Relaxed structures from a DFT study of these cases:
- perovskite BaZrO3 with 2 Ca for Ba in 8 formula units; one quasi-random cell, stress-free
- perovskite CaZrO3; stress-free

They can include metastable forms, forms that only their symmetry keeps from distorting, and reference structures, such as a clean host or a free molecule. Many lattices were held, and may come from another functional. Learned potentials proposed many of the starting structures, and made any amorphous part.

A crystal, started in the perovskite structure (Ba3CaZr4O12), loosely relaxed in PBEsol with the lattice free:
{"group": "P2_1/m", "cell": {"a": 8.264, "b": 8.259, "c": 8.313, "beta": 90.03}, "sites": [["Ba", "2e", 0.0033, 0.75, 0.4888], ["Ba", "2e", 0.4977, 0.25, 0.0016], ["Ba", "2e", 0.4988, 0.75, 0.4934], ["Ca", "2e", 0.0317, 0.75, 0.9978], ["O", "2e", 0.1979, 0.25, 0.2131], ["O", "2e", 0.2041, 0.75, 0.7408], ["O", "2e", 0.2774, 0.75, 0.2652], ["O", "2e", 0.2887, 0.25, 0.7581], ["O", "4f", 0.0019, 0.0498, 0.7807], ["O", "4f", 0.2311, 0.0131, 0.498], ["O", "4f", 0.2623, 0.5313, 0.998], ["O", "4f", 0.4977, 0.033, 0.2598], ["Zr", "4f", 0.2445, 0.0016, 0.2444], ["Zr", "4f", 0.2473, 0.0008, 0.7524]]}

A crystal, started in the perovskite structure (Ba3CaZr4O12), relaxed in PBEsol with the lattice free:
{"group": "Pmm2", "cell": {"a": 8.263, "b": 8.277, "c": 8.3}, "sites": [["Ba", "1b", 0, 0.5, 0.4875], ["Ba", "1b", 0, 0.5, 0.9818], ["Ba", "1c", 0.5, 0, 0.0115], ["Ba", "1c", 0.5, 0, 0.5013], ["Ba", "1d", 0.5, 0.5, 0.4882], ["Ba", "1d", 0.5, 0.5, 0.999], ["Ca", "1a", 0, 0, 0.4912], ["Ca", "1a", 0, 0, 0.9468], ["O", "2e", 0.196, 0, 0.7157], ["O", "2e", 0.2805, 0, 0.2716], ["O", "2f", 0.2228, 0.5, 0.2261], ["O", "2f", 0.2746, 0.5, 0.7696], ["O", "2g", 0, 0.2145, 0.2937], ["O", "2g", 0, 0.2843, 0.7295], ["O", "2h", 0.5, 0.2157, 0.7692], ["O", "2h", 0.5, 0.2704, 0.2235], ["O", "4i", 0.2143, 0.2149, 0.996], ["O", "4i", 0.2719, 0.2677, 0.4972], ["Zr", "4i", 0.2441, 0.2446, 0.2449], ["Zr", "4i", 0.2478, 0.2479, 0.7432]]}

A crystal, started in the perovskite structure (Ba3CaZr4O12), relaxed in r2SCAN+rVV10 with the lattice free:
{"group": "Pmm2", "cell": {"a": 8.296, "b": 8.308, "c": 8.322}, "sites": [["Ba", "1b", 0, 0.5, 0.4887], ["Ba", "1b", 0, 0.5, 0.9836], ["Ba", "1c", 0.5, 0, 0.01], ["Ba", "1c", 0.5, 0, 0.5008], ["Ba", "1d", 0.5, 0.5, 0.4897], ["Ba", "1d", 0.5, 0.5, 0.9988], ["Ca", "1a", 0, 0, 0.4897], ["Ca", "1a", 0, 0, 0.9501], ["O", "2e", 0.1987, 0, 0.7164], ["O", "2e", 0.2762, 0, 0.2723], ["O", "2f", 0.2254, 0.5, 0.2265], ["O", "2f", 0.2721, 0.5, 0.7684], ["O", "2g", 0, 0.2163, 0.2905], ["O", "2g", 0, 0.2811, 0.7298], ["O", "2h", 0.5, 0.2186, 0.7678], ["O", "2h", 0.5, 0.2674, 0.2246], ["O", "4i", 0.2155, 0.2154, 0.9961], ["O", "4i", 0.2701, 0.2672, 0.4972], ["Zr", "4i", 0.2443, 0.2446, 0.2452], ["Zr", "4i", 0.2473, 0.2477, 0.7432]]}

A crystal, started in the perovskite structure (Ba3CaZr4O12), relaxed in LDA with the lattice free:
{"group": "Pmm2", "cell": {"a": 8.195, "b": 8.211, "c": 8.237}, "sites": [["Ba", "1b", 0, 0.5, 0.487], ["Ba", "1b", 0, 0.5, 0.981], ["Ba", "1c", 0.5, 0, 0.0126], ["Ba", "1c", 0.5, 0, 0.5021], ["Ba", "1d", 0.5, 0.5, 0.4876], ["Ba", "1d", 0.5, 0.5, 0.9991], ["Ca", "1a", 0, 0, 0.4922], ["Ca", "1a", 0, 0, 0.9453], ["O", "2e", 0.1936, 0, 0.7142], ["O", "2e", 0.2827, 0, 0.2721], ["O", "2f", 0.2217, 0.5, 0.2251], ["O", "2f", 0.2753, 0.5, 0.7702], ["O", "2g", 0, 0.2129, 0.2967], ["O", "2g", 0, 0.2861, 0.7287], ["O", "2h", 0.5, 0.2146, 0.7706], ["O", "2h", 0.5, 0.2713, 0.2226], ["O", "4i", 0.2123, 0.213, 0.9958], ["O", "4i", 0.2729, 0.2681, 0.497], ["Zr", "4i", 0.2437, 0.2444, 0.2447], ["Zr", "4i", 0.2477, 0.2477, 0.7432]]}
